Relaxed point defects in Mg3N2 (Ia-3)

Each is one defect in a periodic cell, named by the atoms that it adds and removes. Nearby atoms may have rearranged, and its site needn't be the most stable one. Unless it was free, the lattice is the bulk crystal's, which may come from another functional.

Bi in place of one Mg atom (BiMg47N32, atomic moments summing to 0.7 μB), relaxed in HSE06:
80
Lattice="0 0 -9.9319 0 9.9319 0 9.9319 0 0" pbc="T T T"
N 7.414 2.176 -9.909
N 2.488 2.786 -9.93
N 9.925 5.014 -9.911
N 7.449 7.146 -9.928
N 2.505 7.729 -9.927
Mg 3.609 1.305 -8.996
Mg 1.384 6.282 -8.953
Mg 8.566 8.618 -8.969
Mg 6.322 3.642 -8.949
Mg 6.292 0.966 -8.562
Mg 8.959 1.385 -8.633
Mg 0.959 3.596 -8.642
Mg 3.647 3.982 -8.551
Mg 5.943 6.337 -8.621
Mg 4.019 8.535 -8.626
Mg 1.333 8.932 -8.573
Mg 8.622 5.951 -8.539
N 4.988 2.477 -7.786
N 0.008 7.452 -7.765
N 2.18 4.985 -7.467
N 7.148 4.964 -7.45
N 2.831 9.906 -7.493
N 7.76 9.927 -7.453
N 0.008 2.487 -7.179
N 4.979 7.443 -7.148
Mg 1.372 0.997 -6.518
Mg 3.662 5.937 -6.353
Mg 6.287 8.953 -6.35
Mg 4.097 1.332 -6.342
Mg 5.927 3.589 -6.281
Mg 8.618 3.991 -6.335
Mg 0.979 6.377 -6.281
Mg 8.938 8.511 -6.314
Mg 8.567 1.32 -5.957
Mg 1.389 3.7 -5.997
Mg 6.354 6.279 -5.941
Mg 3.596 8.604 -5.95
N 2.686 2.268 -5.2
N 0.041 9.823 -5.067
N 7.43 2.79 -4.969
N 4.986 4.991 -4.964
N 9.924 5.001 -4.976
N 2.497 7.139 -4.971
N 7.452 7.76 -4.97
N 4.979 9.91 -4.971
Mg 6.349 1.315 -3.999
Mg 3.641 3.672 -4.033
Mg 8.553 6.299 -3.999
Mg 1.408 8.607 -3.99
Bi 0.859 1.696 -3.827
Mg 3.997 6.357 -3.657
Mg 5.947 8.542 -3.658
Mg 3.665 0.955 -3.606
Mg 8.899 3.647 -3.613
Mg 6.269 4.006 -3.584
Mg 1.314 5.937 -3.596
Mg 8.63 8.944 -3.59
N 4.961 2.476 -2.797
N 0.003 7.453 -2.79
N 7.164 0.006 -2.492
N 2.774 4.946 -2.496
N 7.737 4.995 -2.478
N 2.256 9.83 -2.457
N 4.988 7.434 -2.18
N 9.817 2.574 -1.913
Mg 6.273 5.943 -1.376
Mg 3.703 8.913 -1.36
Mg 8.587 0.985 -1.323
Mg 5.926 1.381 -1.316
Mg 3.977 3.571 -1.326
Mg 1.295 4.037 -1.324
Mg 8.957 6.371 -1.308
Mg 1.001 8.526 -1.312
Mg 1.374 1.308 -0.966
Mg 3.59 6.258 -0.971
Mg 6.372 8.617 -0.976
Mg 8.485 3.712 -0.885
N 4.964 4.957 -0.006
N 0.009 9.914 -0.003
N 4.99 9.915 -0.008

Bi in place of one Mg atom (BiMg47N32, charge -1), loosely relaxed in HSE06:
80
Lattice="0 0 -9.9319 0 9.9319 0 9.9319 0 0" pbc="T T T"
N 0 0.004 -9.888
N 7.399 2.172 -9.912
N 2.506 2.815 -9.883
N 4.961 4.974 -9.92
N 9.923 5.029 -9.872
Mg 3.603 1.312 -8.962
Mg 1.369 6.306 -8.951
Mg 8.552 8.613 -8.982
Mg 6.317 3.638 -8.94
Mg 6.273 0.957 -8.572
Mg 8.95 1.388 -8.631
Mg 0.961 3.617 -8.58
Mg 5.938 6.336 -8.612
Mg 3.986 8.544 -8.633
Mg 3.651 3.991 -8.522
Mg 8.618 5.938 -8.529
Mg 1.294 8.96 -8.509
N 5.002 2.48 -7.784
N 9.918 7.407 -7.785
N 2.84 9.911 -7.482
N 7.711 9.893 -7.478
N 2.178 4.982 -7.441
N 7.15 4.951 -7.431
N 0.001 2.477 -7.152
N 4.959 7.428 -7.153
Mg 1.41 0.992 -6.367
Mg 8.885 8.422 -6.352
Mg 4.098 1.342 -6.338
Mg 5.932 3.565 -6.259
Mg 8.626 3.957 -6.308
Mg 3.662 5.916 -6.332
Mg 0.974 6.34 -6.281
Mg 6.256 8.945 -6.344
Mg 8.588 1.241 -6.006
Mg 3.58 8.6 -5.952
Mg 1.39 3.624 -5.888
Mg 6.342 6.266 -5.931
N 0.111 9.645 -5.321
N 2.732 2.258 -5.17
N 9.926 4.981 -4.953
N 2.514 7.098 -4.96
N 7.421 7.738 -4.951
N 4.965 9.895 -4.975
N 7.478 2.735 -4.937
N 5.012 4.979 -4.944
Mg 1.367 8.527 -4.062
Mg 6.323 1.288 -3.982
Mg 3.639 3.661 -4.023
Mg 8.548 6.287 -3.985
Mg 3.59 1.032 -3.681
Bi 0.439 1.248 -3.556
Mg 9.009 3.66 -3.564
Mg 6.304 3.974 -3.564
Mg 1.323 5.905 -3.577
Mg 4.007 6.331 -3.641
Mg 5.907 8.545 -3.646
Mg 8.608 8.939 -3.552
N 4.963 2.492 -2.779
N 0.013 7.414 -2.786
N 2.201 0.031 -2.511
N 2.793 4.958 -2.469
N 7.743 4.99 -2.461
N 7.057 9.908 -2.464
N 4.946 7.44 -2.168
N 9.878 2.678 -1.822
Mg 8.58 0.962 -1.353
Mg 6.265 5.944 -1.376
Mg 3.652 8.974 -1.395
Mg 5.898 1.368 -1.316
Mg 3.987 3.588 -1.309
Mg 1.315 4.081 -1.28
Mg 8.965 6.359 -1.294
Mg 0.931 8.612 -1.339
Mg 3.579 6.29 -0.963
Mg 6.317 8.615 -0.964
Mg 1.344 1.381 -0.849
Mg 8.497 3.715 -0.848
N 7.431 7.144 0
N 2.464 7.773 -0.025
N 4.947 9.922 -0.005

V in place of one Mg atom (Mg47N32V, charge +3), loosely relaxed in r2SCAN:
80
Lattice="0 0 -9.9319 0 9.9319 0 9.9319 0 0" pbc="T T T"
Mg 3.598 1.333 -8.968
Mg 6.34 3.66 -8.96
Mg 1.392 6.278 -8.971
Mg 8.551 8.62 -8.977
Mg 6.294 0.967 -8.559
Mg 8.974 1.391 -8.619
Mg 0.976 3.585 -8.612
Mg 8.609 5.938 -8.565
Mg 5.936 6.358 -8.626
Mg 4.01 8.557 -8.618
Mg 3.653 4.008 -8.55
Mg 1.32 8.964 -8.548
N 4.968 2.479 -7.762
N 0.011 7.459 -7.771
N 7.132 4.977 -7.461
N 2.789 0.02 -7.431
N 7.792 0.006 -7.426
N 2.166 4.952 -7.442
N 0.011 2.476 -7.123
N 4.964 7.462 -7.136
Mg 1.305 0.995 -6.422
Mg 8.599 4.024 -6.369
Mg 3.653 5.929 -6.355
Mg 6.273 8.968 -6.351
Mg 4.079 1.31 -6.332
Mg 5.932 3.595 -6.284
Mg 0.969 6.344 -6.293
Mg 8.894 8.48 -6.326
Mg 8.514 1.368 -5.957
Mg 1.326 3.686 -5.931
Mg 6.342 6.286 -5.945
Mg 3.581 8.599 -5.94
N 4.957 0.01 -4.964
N 7.445 2.803 -4.975
N 4.951 4.957 -4.968
N 9.926 4.971 -4.974
N 2.473 7.135 -4.975
N 7.468 7.785 -4.961
N 0.084 0.178 -4.765
N 2.294 2.12 -4.761
Mg 6.383 1.322 -3.999
Mg 8.554 6.27 -4.014
Mg 1.376 8.518 -4.004
Mg 3.59 3.688 -3.948
Mg 8.957 3.581 -3.714
Mg 3.994 6.356 -3.663
Mg 5.927 8.554 -3.656
Mg 3.772 0.969 -3.565
V 1.065 1.287 -3.636
Mg 6.284 3.999 -3.599
Mg 1.312 5.905 -3.593
Mg 8.584 8.93 -3.522
N 4.96 2.487 -2.807
N 0.008 7.461 -2.806
N 2.09 0.114 -2.6
N 7.129 0.007 -2.487
N 7.784 4.941 -2.49
N 2.796 4.972 -2.485
N 0.142 2.314 -2.412
N 4.945 7.47 -2.186
Mg 8.59 0.919 -1.371
Mg 1.364 4.037 -1.362
Mg 6.276 5.942 -1.391
Mg 3.666 8.942 -1.361
Mg 5.934 1.389 -1.324
Mg 4.015 3.592 -1.305
Mg 8.958 6.343 -1.333
Mg 0.904 8.504 -1.273
Mg 3.588 6.283 -0.975
Mg 6.344 8.617 -0.979
Mg 1.389 1.309 -0.887
Mg 8.464 3.722 -0.924
N 0.01 0.016 -0.019
N 4.953 0.014 -0.014
N 7.476 2.171 -0.02
N 2.471 2.792 -0.015
N 0.002 4.941 -0.028
N 4.965 4.969 -0.006
N 7.461 7.144 -0.023
N 2.468 7.795 -0.033

V in place of one Mg atom (Mg47N32V, charge +1, atomic moments summing to 1.8 μB), loosely relaxed in r2SCAN:
80
Lattice="0 0 -9.9319 0 9.9319 0 9.9319 0 0" pbc="T T T"
Mg 3.588 1.324 -8.962
Mg 6.348 3.658 -8.969
Mg 1.386 6.281 -8.966
Mg 8.55 8.619 -8.962
Mg 6.283 0.972 -8.552
Mg 8.966 1.385 -8.622
Mg 0.974 3.585 -8.617
Mg 3.652 4 -8.552
Mg 8.613 5.937 -8.558
Mg 5.936 6.352 -8.62
Mg 4.003 8.556 -8.62
Mg 1.317 8.962 -8.555
N 4.964 2.484 -7.758
N 0.003 7.456 -7.761
N 7.137 4.97 -7.456
N 2.789 0.008 -7.448
N 7.771 0.007 -7.44
N 2.172 4.962 -7.449
N 0 2.483 -7.137
N 4.965 7.456 -7.138
Mg 1.307 0.985 -6.391
Mg 8.61 4.009 -6.361
Mg 3.652 5.935 -6.352
Mg 4.017 1.358 -6.292
Mg 5.934 3.59 -6.284
Mg 0.967 6.345 -6.287
Mg 8.946 8.54 -6.286
Mg 6.282 8.967 -6.347
Mg 8.536 1.337 -5.943
Mg 1.357 3.667 -5.938
Mg 6.347 6.284 -5.943
Mg 3.581 8.614 -5.939
N 4.963 0.004 -4.966
N 7.447 2.798 -4.972
N 4.96 4.964 -4.971
N 9.929 4.967 -4.971
N 2.478 7.137 -4.97
N 7.456 7.767 -4.965
N 0.027 0.044 -4.916
N 2.436 2.157 -4.917
Mg 6.359 1.315 -3.998
Mg 3.59 3.666 -3.975
Mg 8.551 6.276 -4.003
Mg 1.382 8.581 -3.993
V 1.002 1.358 -3.672
Mg 8.957 3.588 -3.679
Mg 3.995 6.349 -3.658
Mg 5.934 8.553 -3.653
Mg 3.687 0.97 -3.58
Mg 6.279 3.997 -3.592
Mg 1.312 5.926 -3.587
Mg 8.605 8.946 -3.561
N 4.966 2.482 -2.798
N 0 7.449 -2.798
N 2.152 0.026 -2.515
N 7.137 0 -2.483
N 2.795 4.968 -2.485
N 7.764 4.957 -2.487
N 0.043 2.432 -2.248
N 4.96 7.455 -2.181
Mg 8.608 0.942 -1.372
Mg 1.337 4.013 -1.374
Mg 6.279 5.937 -1.384
Mg 3.652 8.959 -1.38
Mg 5.937 1.381 -1.319
Mg 4.006 3.588 -1.312
Mg 8.96 6.343 -1.322
Mg 0.946 8.537 -1.304
Mg 1.387 1.309 -0.954
Mg 8.528 3.67 -0.969
Mg 3.589 6.286 -0.973
Mg 6.342 8.617 -0.972
N 0.004 0.005 -0.005
N 4.961 0.008 -0.004
N 7.462 2.175 -0.01
N 2.479 2.793 -0.007
N 0 4.955 -0.012
N 4.965 4.968 -0.002
N 7.453 7.141 -0.007
N 2.479 7.772 -0.013

V in place of one Mg atom (Mg47N32V, charge -1, atomic moments summing to 2.9 μB), relaxed in r2SCAN:
80
Lattice="0 0 -9.9319 0 9.9319 0 9.9319 0 0" pbc="T T T"
N 2.497 2.796 -9.926
N 0.005 4.974 -9.928
N 2.496 7.745 -9.926
N 0.006 9.924 -9.918
Mg 3.593 1.31 -8.971
Mg 6.343 3.649 -8.97
Mg 1.383 6.279 -8.957
Mg 8.558 8.617 -8.962
Mg 6.285 0.969 -8.555
Mg 8.96 1.378 -8.621
Mg 0.975 3.585 -8.614
Mg 8.621 5.936 -8.558
Mg 5.939 6.346 -8.623
Mg 4.001 8.553 -8.618
Mg 3.651 3.994 -8.547
Mg 1.317 8.957 -8.549
N 4.968 2.483 -7.768
N -0.001 7.438 -7.771
N 2.807 -0.001 -7.463
N 7.133 4.972 -7.461
N 7.752 9.93 -7.45
N 2.175 4.964 -7.442
N 9.925 2.495 -7.171
N 4.967 7.445 -7.149
Mg 1.325 0.971 -6.361
Mg 8.6 3.997 -6.354
Mg 4.006 1.375 -6.287
Mg 5.921 3.59 -6.287
Mg 3.646 5.937 -6.341
Mg 0.97 6.353 -6.282
Mg 8.966 8.543 -6.294
Mg 6.282 8.968 -6.343
Mg 8.612 1.337 -5.894
Mg 1.321 3.624 -5.891
Mg 6.344 6.286 -5.94
Mg 3.585 8.616 -5.943
N 0.046 9.857 -5.053
N 2.502 2.157 -4.994
N 7.402 2.797 -4.988
N 4.963 4.973 -4.969
N 9.908 5.016 -4.988
N 2.492 7.146 -4.963
N 7.444 7.766 -4.968
N 4.954 9.923 -4.97
Mg 6.315 1.317 -4.009
Mg 3.585 3.646 -4.004
Mg 8.549 6.294 -3.992
Mg 1.396 8.644 -3.989
V 0.798 1.453 -3.66
Mg 8.995 3.556 -3.692
Mg 3.995 6.348 -3.653
Mg 5.943 8.554 -3.654
Mg 3.599 0.974 -3.59
Mg 6.286 3.993 -3.595
Mg 1.308 5.953 -3.592
Mg 8.661 9.003 -3.588
N 4.957 2.486 -2.789
N 0.003 7.447 -2.782
N 7.125 0.002 -2.493
N 2.787 4.968 -2.488
N 7.759 4.964 -2.484
N 2.206 9.908 -2.45
N 4.978 7.438 -2.173
N 0.014 2.517 -2.102
Mg 8.642 0.952 -1.398
Mg 1.323 4.007 -1.362
Mg 6.286 5.931 -1.385
Mg 3.666 8.952 -1.378
Mg 5.938 1.374 -1.324
Mg 3.994 3.584 -1.316
Mg 8.969 6.346 -1.314
Mg 0.973 8.567 -1.319
Mg 1.394 1.311 -0.984
Mg 8.559 3.651 -0.972
Mg 3.59 6.276 -0.971
Mg 6.356 8.618 -0.977
N 7.442 2.174 -0.009
N 4.969 4.965 -0.004
N 7.45 7.141 -0.005
N 4.977 9.924 0

V in place of one Mg atom (Mg47N32V, atomic moments summing to 2.3 μB), loosely relaxed in r2SCAN:
80
Lattice="0 0 -9.9319 0 9.9319 0 9.9319 0 0" pbc="T T T"
N 2.489 7.747 -9.931
Mg 3.59 1.312 -8.964
Mg 6.346 3.654 -8.968
Mg 1.384 6.274 -8.953
Mg 8.554 8.619 -8.952
Mg 6.284 0.971 -8.551
Mg 8.958 1.379 -8.619
Mg 0.978 3.586 -8.619
Mg 3.653 3.996 -8.551
Mg 8.62 5.938 -8.561
Mg 5.94 6.348 -8.621
Mg 3.996 8.556 -8.616
Mg 1.317 8.953 -8.557
N 4.963 2.481 -7.758
N 0.002 7.453 -7.754
N 2.788 0.004 -7.451
N 7.139 4.974 -7.461
N 7.762 0.01 -7.434
N 2.174 4.957 -7.439
N 9.927 2.492 -7.175
N 4.966 7.454 -7.146
Mg 1.307 0.992 -6.394
Mg 8.602 4.004 -6.36
Mg 4.002 1.371 -6.279
Mg 5.928 3.596 -6.287
Mg 3.647 5.939 -6.345
Mg 0.972 6.347 -6.282
Mg 8.961 8.56 -6.276
Mg 6.284 8.968 -6.341
Mg 8.596 1.355 -5.9
Mg 1.316 3.635 -5.897
Mg 6.343 6.286 -5.943
Mg 3.586 8.618 -5.941
N 2.484 2.16 -4.959
N 7.41 2.797 -4.988
N 4.96 4.972 -4.967
N 9.911 5.009 -4.986
N 2.484 7.153 -4.963
N 7.452 7.763 -4.961
N 0.032 9.929 -4.954
N 4.96 9.93 -4.963
Mg 6.334 1.318 -4.002
Mg 3.598 3.655 -3.99
Mg 8.547 6.271 -3.994
Mg 1.394 8.627 -3.972
V 0.893 1.486 -3.759
Mg 9 3.536 -3.716
Mg 3.99 6.35 -3.654
Mg 5.936 8.553 -3.654
Mg 3.642 0.967 -3.577
Mg 6.29 3.99 -3.597
Mg 1.306 5.948 -3.594
Mg 8.623 8.946 -3.572
N 4.963 2.481 -2.785
N 0 7.452 -2.781
N 2.178 0.006 -2.481
N 7.148 0 -2.488
N 2.779 4.963 -2.489
N 7.768 4.95 -2.49
N 0.024 2.453 -2.179
N 4.97 7.447 -2.175
Mg 8.618 0.951 -1.362
Mg 1.324 3.995 -1.366
Mg 6.288 5.931 -1.39
Mg 3.651 8.955 -1.381
Mg 5.938 1.374 -1.318
Mg 3.995 3.585 -1.314
Mg 8.96 6.341 -1.318
Mg 0.98 8.549 -1.309
Mg 1.391 1.302 -0.982
Mg 8.557 3.646 -0.994
Mg 3.59 6.275 -0.972
Mg 6.351 8.617 -0.972
N 7.45 2.177 -0.009
N 2.49 2.786 -0.001
N 0.004 4.964 -0.009
N 4.969 4.966 -0.007
N 7.452 7.143 -0.005
N 0.003 9.923 0.001
N 4.968 9.927 -0.002

V in place of one Mg atom (Mg47N32V, charge +2, atomic moments summing to 0.9 μB), loosely relaxed in r2SCAN:
80
Lattice="0 0 -9.9319 0 9.9319 0 9.9319 0 0" pbc="T T T"
Mg 3.598 1.329 -8.96
Mg 6.344 3.657 -8.963
Mg 1.389 6.279 -8.97
Mg 8.551 8.618 -8.968
Mg 6.29 0.968 -8.553
Mg 8.971 1.388 -8.619
Mg 0.975 3.585 -8.613
Mg 3.654 4.006 -8.551
Mg 8.613 5.936 -8.56
Mg 5.936 6.355 -8.622
Mg 4.007 8.556 -8.622
Mg 1.321 8.96 -8.555
N 4.964 2.48 -7.756
N 0.008 7.457 -7.765
N 7.134 4.973 -7.459
N 2.789 0.014 -7.443
N 7.786 0.008 -7.431
N 2.169 4.956 -7.446
N 0.003 2.48 -7.132
N 4.966 7.46 -7.137
Mg 1.308 0.993 -6.416
Mg 8.605 4.017 -6.368
Mg 3.653 5.932 -6.355
Mg 4.036 1.339 -6.299
Mg 5.932 3.592 -6.283
Mg 0.97 6.342 -6.29
Mg 8.928 8.516 -6.302
Mg 6.278 8.971 -6.347
Mg 8.526 1.354 -5.945
Mg 1.34 3.673 -5.93
Mg 6.347 6.286 -5.943
Mg 3.581 8.608 -5.941
N 4.957 0.006 -4.962
N 7.445 2.803 -4.973
N 4.955 4.96 -4.97
N 9.926 4.969 -4.971
N 2.477 7.136 -4.972
N 7.465 7.78 -4.964
N 0.065 0.116 -4.847
N 2.359 2.13 -4.849
Mg 6.363 1.318 -4
Mg 3.582 3.672 -3.966
Mg 8.554 6.276 -4.009
Mg 1.384 8.554 -3.996
Mg 8.954 3.587 -3.702
Mg 3.995 6.351 -3.66
Mg 5.93 8.555 -3.654
Mg 3.707 0.973 -3.573
V 1.006 1.326 -3.649
Mg 6.277 3.996 -3.593
Mg 1.314 5.918 -3.59
Mg 8.595 8.941 -3.541
N 4.958 2.482 -2.805
N 0.003 7.456 -2.807
N 7.133 0.005 -2.485
N 2.112 0.069 -2.549
N 7.779 4.942 -2.488
N 2.795 4.97 -2.485
N 0.111 2.36 -2.341
N 4.953 7.464 -2.182
Mg 8.598 0.924 -1.367
Mg 1.355 4.022 -1.369
Mg 6.28 5.939 -1.389
Mg 3.654 8.957 -1.376
Mg 5.933 1.385 -1.323
Mg 4.013 3.591 -1.311
Mg 8.962 6.346 -1.329
Mg 0.93 8.526 -1.298
Mg 3.589 6.287 -0.975
Mg 6.344 8.616 -0.975
Mg 1.402 1.3 -0.903
Mg 8.494 3.697 -0.942
N 0.008 0.011 -0.01
N 4.959 0.011 -0.009
N 7.471 2.172 -0.016
N 2.478 2.793 -0.009
N 0.002 4.944 -0.024
N 4.967 4.968 -0.005
N 7.459 7.14 -0.015
N 2.473 7.783 -0.024

V in place of one Mg atom (Mg47N32V, charge +3), loosely relaxed in HSE06:
80
Lattice="0 0 -9.9319 0 9.9319 0 9.9319 0 0" pbc="T T T"
Mg 3.596 1.332 -8.967
Mg 6.337 3.661 -8.955
Mg 1.389 6.277 -8.969
Mg 8.554 8.621 -8.979
Mg 6.296 0.969 -8.563
Mg 8.972 1.391 -8.62
Mg 0.975 3.585 -8.613
Mg 8.611 5.94 -8.571
Mg 5.94 6.357 -8.627
Mg 4.003 8.562 -8.617
Mg 3.655 4.008 -8.55
Mg 1.32 8.963 -8.549
N 4.966 2.477 -7.758
N 0.01 7.459 -7.765
N 7.138 4.979 -7.46
N 2.781 0.026 -7.427
N 7.791 0.006 -7.426
N 2.168 4.946 -7.441
N 0.013 2.476 -7.127
N 4.964 7.464 -7.143
Mg 1.301 0.998 -6.413
Mg 8.598 4.024 -6.369
Mg 3.653 5.931 -6.355
Mg 4.078 1.309 -6.33
Mg 5.932 3.598 -6.284
Mg 0.972 6.343 -6.293
Mg 8.891 8.48 -6.327
Mg 6.271 8.968 -6.349
Mg 8.52 1.367 -5.956
Mg 1.321 3.686 -5.926
Mg 6.338 6.287 -5.944
Mg 3.581 8.599 -5.941
N 4.957 0.014 -4.965
N 7.446 2.801 -4.979
N 4.945 4.955 -4.968
N 9.923 4.974 -4.976
N 2.473 7.139 -4.975
N 7.469 7.785 -4.96
N 0.091 0.194 -4.743
N 2.275 2.121 -4.74
Mg 6.385 1.324 -3.997
Mg 8.553 6.269 -4.015
Mg 1.374 8.518 -4.002
Mg 3.589 3.684 -3.941
Mg 8.959 3.579 -3.72
Mg 3.989 6.353 -3.661
Mg 5.928 8.556 -3.658
Mg 3.774 0.972 -3.565
V 1.075 1.273 -3.631
Mg 6.282 3.996 -3.602
Mg 1.311 5.906 -3.595
Mg 8.586 8.933 -3.521
N 4.963 2.486 -2.8
N 0.005 7.46 -2.805
N 2.088 0.119 -2.606
N 7.132 0.006 -2.486
N 7.786 4.937 -2.493
N 2.79 4.97 -2.483
N 0.157 2.299 -2.441
N 4.947 7.471 -2.19
Mg 8.594 0.925 -1.373
Mg 1.365 4.028 -1.362
Mg 6.277 5.94 -1.394
Mg 3.664 8.939 -1.36
Mg 5.938 1.388 -1.322
Mg 4.014 3.592 -1.303
Mg 8.96 6.339 -1.334
Mg 0.903 8.505 -1.273
Mg 3.589 6.282 -0.979
Mg 6.341 8.62 -0.978
Mg 1.388 1.309 -0.89
Mg 8.469 3.719 -0.929
N 0.011 0.019 -0.019
N 4.949 0.017 -0.016
N 7.477 2.178 -0.021
N 2.471 2.788 -0.011
N 0.004 4.936 -0.033
N 4.966 4.97 -0.006
N 7.462 7.148 -0.028
N 2.467 7.791 -0.034

V in place of one Mg atom (Mg47N32V, charge +2, atomic moments summing to 0.9 μB), relaxed in HSE06:
80
Lattice="0 0 -9.9319 0 9.9319 0 9.9319 0 0" pbc="T T T"
Mg 3.598 1.328 -8.958
Mg 6.342 3.657 -8.96
Mg 1.388 6.278 -8.97
Mg 8.553 8.619 -8.966
Mg 6.29 0.969 -8.554
Mg 8.969 1.39 -8.619
Mg 0.975 3.586 -8.614
Mg 3.655 4.006 -8.551
Mg 8.615 5.937 -8.565
Mg 5.94 6.354 -8.624
Mg 4.003 8.559 -8.622
Mg 1.32 8.96 -8.555
N 4.963 2.479 -7.752
N 0.008 7.458 -7.76
N 7.139 4.974 -7.459
N 2.785 0.018 -7.44
N 7.785 0.01 -7.429
N 2.17 4.953 -7.444
N 0.005 2.481 -7.136
N 4.966 7.461 -7.143
Mg 1.305 0.992 -6.413
Mg 8.606 4.016 -6.368
Mg 3.653 5.934 -6.354
Mg 4.03 1.344 -6.293
Mg 5.933 3.594 -6.282
Mg 0.971 6.342 -6.29
Mg 8.933 8.524 -6.296
Mg 6.278 8.971 -6.347
Mg 8.529 1.356 -5.946
Mg 1.341 3.67 -5.927
Mg 6.345 6.288 -5.944
Mg 3.583 8.608 -5.941
N 4.957 0.008 -4.963
N 7.445 2.8 -4.973
N 4.952 4.958 -4.969
N 9.926 4.971 -4.974
N 2.477 7.139 -4.972
N 7.467 7.781 -4.964
N 0.067 0.13 -4.829
N 2.347 2.123 -4.835
Mg 6.363 1.32 -3.999
Mg 3.581 3.667 -3.963
Mg 8.554 6.276 -4.011
Mg 1.382 8.552 -3.997
Mg 8.955 3.589 -3.707
Mg 3.993 6.349 -3.66
Mg 5.928 8.556 -3.656
Mg 3.711 0.971 -3.571
V 1.013 1.314 -3.645
Mg 6.276 3.994 -3.594
Mg 1.313 5.918 -3.592
Mg 8.595 8.942 -3.538
N 4.959 2.482 -2.8
N 0.001 7.455 -2.806
N 2.106 0.073 -2.555
N 7.133 0.003 -2.484
N 7.781 4.94 -2.491
N 2.791 4.968 -2.485
N 0.123 2.349 -2.365
N 4.953 7.463 -2.185
Mg 8.599 0.927 -1.369
Mg 1.356 4.015 -1.369
Mg 6.281 5.938 -1.391
Mg 3.651 8.959 -1.38
Mg 5.933 1.384 -1.321
Mg 4.011 3.591 -1.309
Mg 8.964 6.343 -1.329
Mg 0.928 8.53 -1.3
Mg 8.502 3.691 -0.95
Mg 3.589 6.286 -0.977
Mg 6.34 8.617 -0.974
Mg 1.403 1.299 -0.903
N 0.007 0.014 -0.01
N 4.956 0.013 -0.01
N 7.471 2.176 -0.019
N 2.477 2.79 -0.005
N 0.004 4.94 -0.028
N 4.968 4.969 -0.006
N 7.461 7.144 -0.019
N 2.471 7.783 -0.027

V in place of one Mg atom (Mg47N32V, charge +1, atomic moments summing to 1.8 μB), relaxed in HSE06:
80
Lattice="0 0 -9.9319 0 9.9319 0 9.9319 0 0" pbc="T T T"
Mg 3.589 1.321 -8.962
Mg 6.348 3.656 -8.967
Mg 1.384 6.28 -8.966
Mg 8.551 8.619 -8.958
Mg 6.284 0.972 -8.553
Mg 8.963 1.385 -8.621
Mg 0.973 3.586 -8.619
Mg 3.654 4.001 -8.552
Mg 8.616 5.936 -8.562
Mg 5.939 6.351 -8.623
Mg 3.999 8.558 -8.622
Mg 1.316 8.959 -8.556
N 4.962 2.482 -7.753
N 0.003 7.455 -7.754
N 7.142 4.97 -7.456
N 2.786 0.011 -7.446
N 7.77 0.008 -7.437
N 2.173 4.959 -7.447
N 0.004 2.483 -7.14
N 4.966 7.457 -7.145
Mg 1.303 0.982 -6.392
Mg 8.613 4.006 -6.36
Mg 3.653 5.938 -6.351
Mg 4.006 1.365 -6.283
Mg 5.937 3.591 -6.284
Mg 0.97 6.345 -6.286
Mg 8.957 8.551 -6.278
Mg 6.281 8.967 -6.347
Mg 8.54 1.338 -5.944
Mg 1.362 3.663 -5.935
Mg 6.346 6.285 -5.942
Mg 3.583 8.614 -5.942
N 4.963 0.006 -4.967
N 7.449 2.796 -4.971
N 4.958 4.961 -4.97
N 9.931 4.968 -4.972
N 2.479 7.142 -4.97
N 7.459 7.77 -4.965
N 0.029 0.06 -4.899
N 2.42 2.147 -4.9
Mg 6.359 1.317 -3.997
Mg 3.588 3.659 -3.977
Mg 8.552 6.278 -4.005
Mg 1.379 8.582 -3.995
V 1.003 1.351 -3.663
Mg 8.955 3.593 -3.683
Mg 3.993 6.348 -3.658
Mg 5.932 8.553 -3.657
Mg 3.693 0.967 -3.576
Mg 6.278 3.995 -3.592
Mg 1.314 5.927 -3.589
Mg 8.607 8.948 -3.558
N 4.966 2.481 -2.794
N 0 7.449 -2.797
N 2.143 0.038 -2.52
N 7.137 -0.001 -2.484
N 2.79 4.965 -2.486
N 7.767 4.956 -2.49
N 0.05 2.426 -2.269
N 4.959 7.456 -2.183
Mg 8.609 0.945 -1.374
Mg 1.336 4.004 -1.376
Mg 6.281 5.936 -1.387
Mg 3.646 8.963 -1.385
Mg 5.936 1.381 -1.318
Mg 4.003 3.587 -1.311
Mg 8.962 6.342 -1.322
Mg 0.946 8.542 -1.306
Mg 8.542 3.658 -0.981
Mg 3.588 6.285 -0.975
Mg 6.341 8.618 -0.972
Mg 1.384 1.309 -0.943
N 0.001 0.006 -0.003
N 4.959 0.008 -0.007
N 7.462 2.178 -0.013
N 2.479 2.791 -0.003
N 0.003 4.951 -0.017
N 4.966 4.968 -0.004
N 7.455 7.144 -0.011
N 2.476 7.769 -0.017
